Relaxed structures from a DFT study of As substituting for Si at the coincidence interface of B20 CoSi(001) with O-terminated α-quartz SiO2(0001)

They can include metastable forms and reference structures, such as a clean host or a free molecule. Learned potentials proposed many of the starting structures, and made any amorphous part.

A slab (AsCo81O84Si115, net moment 17.8 μB), relaxed in r2SCAN with the first 53 atoms held:
281
Lattice="8.7644 0 0 -4.3822 17.5288 0 0 0 35.24" pbc="T T F"
Si 1.779 1.91 15.223
Si 1.935 6.838 15.227
Si 5.923 9.866 15.174
Si 1.665 12.05 15.224
Si -2.712 14.77 15.237
Si 5.79 0.029 15.268
Si 5.902 5.007 15.296
O 5.599 11.293 15.894
O 2.257 5.487 15.989
O 2.32 0.68 16.086
O -2.026 13.551 16.119
O 5.605 1.396 16.151
O 0.958 2.953 16.174
O -3.425 15.816 16.23
O 1.158 16.252 16.186
O 5.63 6.295 16.271
O 6.083 8.739 16.335
O 1.351 13.187 16.349
O 1.503 8 16.36
O 1.635 10.843 16.373
O 6.093 3.86 16.478
Si -2.283 12.115 17.011
Si 5.41 2.585 17.376
Si 5.689 7.503 17.513
Co 2.191 9.478 17.699
Si 1.246 11.928 17.727
Si 1.324 3.064 17.773
Si 1.353 16.142 17.834
Si -3.097 16.15 17.826
Co 2.169 0.791 17.932
Co 6.529 5.221 17.875
Co 2.159 5.287 17.875
Si 1.224 7.343 17.906
Co -2.199 9.685 18.043
Co 2.145 14.01 18.05
Co 6.538 0.801 18.093
Co -2.212 14.024 18.121
Si -0.047 0.686 18.599
Si -0.047 5.081 18.567
Si -0.059 9.455 18.641
Si 4.325 13.792 18.649
Co 3.506 2.916 18.703
Si 4.292 5.077 18.677
Si 4.324 9.534 18.676
Co -0.844 11.763 18.687
Si 4.316 0.619 18.761
Co 7.871 2.94 18.836
Co -0.959 7.318 18.767
Co 3.523 7.393 18.766
Si -0.055 13.936 18.759
Co 3.342 11.687 18.855
Co -0.933 16.084 18.909
Co 3.48 16.097 18.883
O 3.846 3.49 6.538
O -0.761 5.775 6.504
O 3.69 8.125 6.609
O -0.443 11.124 6.558
O -0.413 16.075 6.57
O 7.141 1.266 6.729
O 3.521 12.841 6.785
O 1.089 4.452 7.745
O 6.397 2.262 7.751
O 1.151 9.534 7.784
O 1.086 14.438 7.926
O 2.408 15.051 7.929
O 2.388 5.029 8.04
Si -0.183 5.533 7.992
Si 3.531 3.784 8.101
Si 3.532 8.798 8.069
O 2.457 10.096 8.081
Si -0.072 10.659 8.056
Si 3.468 13.754 8.112
Si -0.097 15.621 8.083
Si 7.651 1.361 8.265
O 4.855 14.468 8.53
O 0.301 1.999 8.613
O 4.867 9.467 8.674
O 0.431 6.812 8.759
O -1.312 9.949 8.799
O -1.333 14.915 8.84
O 2.894 2.531 8.911
O 4.758 4.418 8.936
O 7.415 4.907 8.921
O 0.47 11.812 9.044
O 0.45 16.805 9.04
O 3.004 7.639 9.071
O 7.363 0.178 9.31
O 2.986 12.824 9.346
Si 6.145 9.567 9.646
Si -2.712 14.602 9.6
Si 1.508 2.206 9.671
Si 6.116 4.528 9.795
Si 1.615 7.203 9.772
Si 1.659 12.229 10.038
Si 1.664 17.112 10.046
O 6.436 8.159 10.39
O -2.51 13.234 10.441
O 1.639 0.856 10.525
O 6.431 3.111 10.527
O 1.103 8.469 10.638
O 1.17 3.425 10.676
O -3.09 15.769 10.65
O 1.901 5.988 10.795
O 5.814 10.663 10.796
O 2.121 15.776 10.826
O 5.871 5.645 10.946
O 2.12 10.942 10.902
O 5.528 0.693 11.107
O 1.068 13.345 11.06
Si -2.835 12.094 11.518
Si -2.983 17.128 11.493
Si 1.474 4.681 11.626
Si 6.087 7.117 11.56
Si 1.507 9.652 11.633
Si 5.98 2.114 11.721
Si 1.546 14.669 11.844
O 4.734 7.597 12.312
O 4.554 12.429 12.31
O 0.13 10.049 12.373
O 4.41 17.277 12.366
O 4.734 2.748 12.516
O 0.104 4.94 12.452
O -1.691 17.08 12.461
O 2.694 4.413 12.645
O -1.655 12.008 12.642
O 0.275 15.273 12.621
O 7.238 1.891 12.718
O -1.483 7.053 12.668
O 2.619 9.184 12.7
O 2.721 14.289 12.891
Si 8.181 0.793 13.449
Si 3.84 8.401 13.372
Si -0.637 11.011 13.387
Si -0.649 16.326 13.415
Si 3.78 3.595 13.49
Si -0.538 6.009 13.468
Si 3.833 13.282 13.467
O 0.698 1.521 14.087
O 0.284 17.456 14.11
O 0.655 6.791 14.223
O 4.75 9.492 14.162
O 0.442 11.906 14.204
O 4.721 4.651 14.303
O 4.941 14.137 14.267
O -1.427 10.051 14.434
O 3.053 2.633 14.54
O 3.242 7.378 14.456
O 3.068 12.245 14.478
O -1.494 15.453 14.476
O 7.267 0.054 14.585
O 7.304 5.21 14.551
Co 1.251 2.035 20.024
Si 6.476 4.248 20.009
Si 2.146 4.277 20.019
Co 5.619 6.393 20.035
Si 2.136 8.647 20.03
Co 1.223 10.75 19.993
Co 5.62 2.051 20.087
Co 1.254 6.404 20.058
Si 6.48 8.626 20.068
Co 5.626 10.805 20.118
Si -2.287 12.989 20.096
Si 2.109 13.036 20.114
Co -3.168 15.182 20.119
Si -2.28 17.415 20.115
Si 2.131 17.415 20.125
Co 1.239 15.191 20.168
Si 3.475 2.076 20.886
Si 7.874 2.072 20.902
Co 4.371 4.194 20.949
Si -0.894 6.438 20.862
Si 3.491 6.447 20.878
Si -0.912 10.83 20.862
Si 3.489 10.823 20.913
Si 3.489 15.205 20.945
Co 0.023 4.19 20.969
Co 0.008 8.584 20.971
Co 4.386 8.58 20.977
Co 0.009 12.946 20.998
Co 4.361 12.949 21.033
Si -0.916 15.204 20.967
Co 0.009 17.354 21.041
Co 4.374 17.358 21.03
Co 2.175 5.114 22.221
Co 6.563 5.113 22.186
Co -2.207 9.498 22.227
Co 2.178 9.521 22.212
Co 2.162 0.76 22.251
Co 6.569 0.762 22.268
Si 1.307 2.884 22.306
Si 5.664 2.892 22.291
Si 1.308 7.247 22.274
Si 5.693 7.248 22.28
Si 1.291 11.633 22.311
Si 5.703 11.643 22.333
Co -2.218 13.878 22.268
Co 2.192 13.882 22.278
Si -3.094 16.021 22.338
Si 1.295 16.032 22.367
Si -0.074 5.087 23.091
Si 4.309 5.071 23.095
Co -0.939 7.311 23.131
Co 3.452 7.298 23.131
Si 4.33 9.449 23.117
Si -0.089 9.469 23.104
Si -0.076 13.843 23.129
Si -0.073 0.695 23.162
Si 4.268 0.694 23.169
Co 3.433 2.937 23.178
Co 7.789 2.952 23.155
Co -0.93 11.683 23.181
Co 3.42 11.703 23.188
Si 4.325 13.832 23.168
Co -0.973 16.106 23.179
Co 3.423 16.076 23.2
Co 5.596 2.01 24.412
Co 1.254 6.381 24.421
Co 5.635 6.375 24.42
Si 2.16 8.614 24.428
Co 1.281 10.725 24.423
Co 1.235 2.018 24.461
Si 2.117 4.24 24.52
Si 6.5 4.259 24.519
Si 6.529 8.619 24.507
Co 5.643 10.758 24.463
Co 1.296 15.129 24.465
Co -3.153 15.153 24.486
Si -2.235 12.997 24.567
Si 2.144 12.965 24.633
Si -2.292 17.379 24.61
Si 2.097 17.381 24.594
Si -0.931 15.156 25.199
Si 3.465 2.068 25.345
Si 7.868 2.095 25.292
Co -0.017 4.235 25.337
Co 4.364 4.224 25.35
Si 3.524 6.437 25.313
Si -0.866 6.461 25.32
Co 4.407 8.548 25.335
Co 0.002 8.602 25.303
Co -0.032 13.042 25.321
Si 3.526 10.826 25.353
Si -0.786 10.876 25.431
Co 4.413 12.945 25.395
Si 3.524 15.113 25.4
Co -0.036 17.348 25.448
Co 4.303 17.377 25.356
Co 2.252 9.441 26.534
Co 6.463 0.986 26.627
Co 2.163 5.176 26.624
Co 6.551 5.194 26.608
Si 1.354 7.367 26.602
Co -2.164 9.516 26.607
Co 2.134 0.786 26.703
Co 2.162 13.727 26.846
Co -2.203 13.921 26.77
Co 2.207 16.271 26.791
Si 1.24 2.946 26.893
Si 5.685 7.301 26.918
Co 1.142 11.494 26.865
Si 5.74 11.612 26.932
Si 5.612 3.065 27.004
Co 0.214 15.162 27.088
Co -3.918 16.018 27.324
Si -0.135 0.818 27.436
Co 7.816 2.966 27.439
Si -1.642 16.277 27.388
Si 4.354 0.877 27.501
Co 3.423 3.011 27.478
Si 4.327 5.159 27.534
Co 3.46 7.308 27.491
Co -0.814 7.375 27.519
Si 4.385 9.443 27.523
Si -0.039 9.537 27.517
Co 3.497 11.57 27.491
Si -0.149 5.014 27.573
Si -0.265 13.038 27.609
Si 4.433 13.633 27.63
Si 2.884 15.205 28.615
Si 2.015 10.343 28.731
As 1.292 6.424 28.783
